Relaxed structures: P42/mnm MgF2(100) on I4/mmm Ba2SnO4(001)

4 cells of MgF2(100) on 3 of Ba2SnO4(001), with [001] along [1-10]; the film is strained by −3.2% and −4.2% in the plane and +4.2% along its normal. The learned potential PET-MAD placed the film on the substrate, for up to three pairs of terminations. DFT then relaxed up to 6 Å on each side of the interface, with the rest of the substrate held and the rest of the film rigid, and the same atoms of each slab alone.

The interface (18 Ba, 64 F, 32 Mg, 36 O and 9 Sn atoms), relaxed in r2SCAN+rVV10:
159
Lattice="4.1438 4.1438 0 -8.2876 4.1438 0 0 0 51.84" pbc="T T F"
O -0.004 0.003 6.683
O -4.148 4.147 6.683
O -0.004 4.147 6.683
Ba -2.071 2.072 6.781
Ba 2.072 2.072 6.781
Ba -2.071 6.216 6.781
O -4.146 2.074 8.726
O -0.002 2.074 8.726
O -6.219 4.144 8.725
Sn -4.147 4.145 8.723
O -2.075 4.144 8.725
Sn -0.004 4.145 8.723
O 2.069 4.144 8.725
Sn 4.14 4.145 8.723
O -4.146 6.217 8.726
Ba -2.076 2.071 10.668
Ba 2.067 2.071 10.668
Ba -2.076 6.215 10.668
O -0.001 0.005 10.792
O -4.145 4.149 10.792
O -0.001 4.149 10.792
O -2.072 2.072 13.288
O 2.072 2.072 13.288
O -2.072 6.216 13.288
Ba 0 0 13.413
Ba -4.144 4.144 13.413
Ba 0 4.144 13.413
O -4.144 2.072 15.359
Sn -2.072 2.072 15.359
O 0 2.072 15.359
Sn 2.072 2.072 15.359
O -6.216 4.144 15.359
O -2.072 4.144 15.359
O 2.072 4.144 15.359
O -4.144 6.216 15.359
Sn -2.072 6.216 15.359
Ba 0 0 17.305
Ba -4.144 4.144 17.305
Ba 0 4.144 17.305
O -2.072 2.072 17.43
O 2.072 2.072 17.43
O -2.072 6.216 17.43
O -4.167 4.168 19.893
O -0.039 0.041 19.951
O 0.097 4.046 19.959
Ba -2.075 6.22 20.044
Ba -2.034 2.035 20.064
Ba 2.071 2.073 20.051
O -4.117 2.06 21.905
Sn -4.145 4.146 21.941
O -2.059 4.118 21.905
O -6.231 4.144 21.954
Sn 0.014 4.13 22.015
O -4.142 6.232 21.954
Sn -4.122 8.266 22.043
O 0.006 2.027 22.144
O 2.117 4.138 22.142
Ba 2.072 2.072 23.926
O -4.144 4.145 23.927
Ba -2.008 6.151 23.917
Ba -2.177 2.172 23.974
O -0.058 4.207 24.023
O -3.951 8.096 24.276
F -4.462 2.384 26.126
F -2.378 4.478 26.129
F 0.407 1.849 26.246
F 2.294 3.746 26.247
Mg -4.113 8.258 26.282
Mg -3.111 3.122 27.243
Mg -0.875 5.029 27.16
Mg 1.987 2.164 27.297
F -6.479 4.394 27.648
F -4.384 6.494 27.643
F -1.324 3.36 28.032
F 0.793 5.48 28.035
F -3.988 4.001 28.647
F -1.866 6.021 28.57
F -0.804 0.814 28.721
F 1.255 2.9 28.836
Mg -5.741 3.644 29.414
Mg -3.633 5.754 29.413
Mg -0.496 2.525 29.572
Mg 1.629 4.651 29.573
F -5.381 5.393 30.265
F -3.285 7.44 30.314
F -2.23 2.241 30.412
F -0.148 4.302 30.394
F -4.839 2.777 31.001
F -2.766 4.851 31.001
F 0.355 1.724 31.105
F 2.432 3.801 31.105
Mg 0.006 0.006 31.909
Mg 2.078 2.078 31.909
Mg -3.102 3.114 31.909
Mg -1.03 5.186 31.909
F -1.403 3.484 32.796
F -6.583 4.52 32.796
F 0.669 5.556 32.796
F -4.511 6.592 32.796
F -0.884 0.893 33.41
F 1.188 2.965 33.41
F -3.992 4.001 33.41
F -1.92 6.073 33.41
Mg -0.513 2.595 34.296
Mg -5.693 3.631 34.296
Mg 1.559 4.667 34.296
Mg -3.621 5.703 34.296
F -2.214 2.227 35.183
F -0.142 4.299 35.183
F -5.322 5.335 35.183
F -3.25 7.406 35.183
F 0.376 1.71 35.801
F -4.804 2.746 35.801
F 2.448 3.782 35.801
F -2.732 4.817 35.801
Mg 0.006 0.006 36.687
Mg 2.078 2.078 36.687
Mg -3.102 3.114 36.687
Mg -1.03 5.186 36.687
F -1.403 3.484 37.575
F -6.583 4.52 37.575
F 0.669 5.556 37.575
F -4.511 6.592 37.575
F -0.884 0.893 38.188
F 1.188 2.965 38.188
F -3.992 4.001 38.188
F -1.92 6.073 38.188
Mg -0.513 2.595 39.075
Mg -5.693 3.631 39.075
Mg 1.559 4.667 39.075
Mg -3.621 5.703 39.075
F -2.233 2.244 39.942
F -0.161 4.316 39.942
F -5.341 5.352 39.942
F -3.269 7.424 39.942
F 0.355 1.73 40.619
F -4.825 2.766 40.619
F 2.427 3.802 40.619
F -2.753 4.838 40.619
Mg -3.098 3.111 41.476
Mg -8.278 4.147 41.476
Mg -1.026 5.183 41.476
Mg -6.206 6.219 41.476
F -1.354 3.438 42.313
F -6.534 4.474 42.313
F 0.718 5.51 42.313
F -4.462 6.546 42.313
F -0.802 0.816 43.078
F 1.269 2.888 43.078
F -3.91 3.924 43.078
F -1.839 5.996 43.078
Mg -0.541 2.627 43.887
Mg -5.721 3.663 43.887
Mg 1.531 4.699 43.887
Mg -3.649 5.735 43.887
F -2.056 2.07 44.86
F 0.016 4.142 44.86
F -5.164 5.178 44.86
F -3.092 7.25 44.86

The strained slab of P42/mnm MgF2(100) alone (64 F and 32 Mg atoms), relaxed in r2SCAN+rVV10:
96
Lattice="4.1438 4.1438 0 -8.2876 4.1438 0 0 0 32" pbc="T T F"
F 0.636 1.454 6.649
F -4.544 2.489 6.649
F 2.708 3.526 6.649
F -2.472 4.561 6.649
Mg -3.021 3.038 7.603
Mg -0.949 5.11 7.603
Mg -6.129 6.146 7.603
Mg -4.057 8.218 7.603
F -1.209 3.299 8.411
F -6.389 4.334 8.411
F 0.863 5.37 8.411
F -4.317 6.406 8.411
F -0.723 0.74 9.177
F 1.349 2.812 9.177
F -3.83 3.848 9.177
F -1.759 5.92 9.177
Mg -0.396 2.484 10.008
Mg -5.575 3.52 10.008
Mg 1.676 4.556 10.008
Mg -3.503 5.592 10.008
F -2.121 2.138 10.871
F -0.049 4.21 10.871
F -5.229 5.246 10.871
F -3.157 7.317 10.871
F 0.469 1.62 11.551
F -4.711 2.656 11.551
F 2.541 3.692 11.551
F -2.639 4.728 11.551
Mg -2.99 3.007 12.417
Mg -0.918 5.079 12.417
Mg -6.098 6.115 12.417
Mg -4.026 8.187 12.417
F -1.291 3.377 13.305
F -6.471 4.413 13.305
F 0.781 5.449 13.305
F -4.399 6.485 13.305
F -0.772 0.786 13.918
F 1.3 2.858 13.918
F -3.88 3.894 13.918
F -1.808 5.966 13.918
Mg -0.401 2.488 14.805
Mg -5.581 3.524 14.805
Mg 1.671 4.56 14.805
Mg -3.509 5.596 14.805
F -2.102 2.12 15.691
F -0.03 4.192 15.691
F -5.21 5.228 15.691
F -3.138 7.3 15.691
F 0.488 1.603 16.309
F -4.692 2.639 16.309
F 2.56 3.675 16.309
F -2.62 4.711 16.309
Mg -2.99 3.007 17.195
Mg -0.918 5.079 17.195
Mg -6.098 6.115 17.195
Mg -4.026 8.187 17.195
F -1.291 3.377 18.083
F -6.471 4.413 18.083
F 0.781 5.449 18.083
F -4.399 6.485 18.083
F -0.772 0.786 18.697
F 1.3 2.858 18.697
F -3.88 3.894 18.697
F -1.808 5.966 18.697
Mg -0.401 2.488 19.583
Mg -5.581 3.524 19.583
Mg 1.671 4.56 19.583
Mg -3.509 5.596 19.583
F -2.122 2.137 20.451
F -0.05 4.209 20.451
F -5.229 5.245 20.451
F -3.157 7.317 20.451
F 0.467 1.623 21.128
F -4.713 2.659 21.128
F 2.539 3.695 21.128
F -2.641 4.731 21.128
Mg -2.986 3.004 21.984
Mg -0.914 5.076 21.984
Mg -6.094 6.112 21.984
Mg -4.022 8.184 21.984
F -1.242 3.331 22.822
F -6.422 4.367 22.822
F 0.83 5.403 22.822
F -4.35 6.439 22.822
F -0.691 0.709 23.587
F 1.381 2.781 23.587
F -3.799 3.817 23.587
F -1.727 5.889 23.587
Mg -0.429 2.52 24.395
Mg -5.609 3.556 24.395
Mg 1.643 4.592 24.395
Mg -3.537 5.628 24.395
F -1.944 1.963 25.369
F 0.128 4.035 25.369
F -5.052 5.071 25.369
F -2.98 7.143 25.369
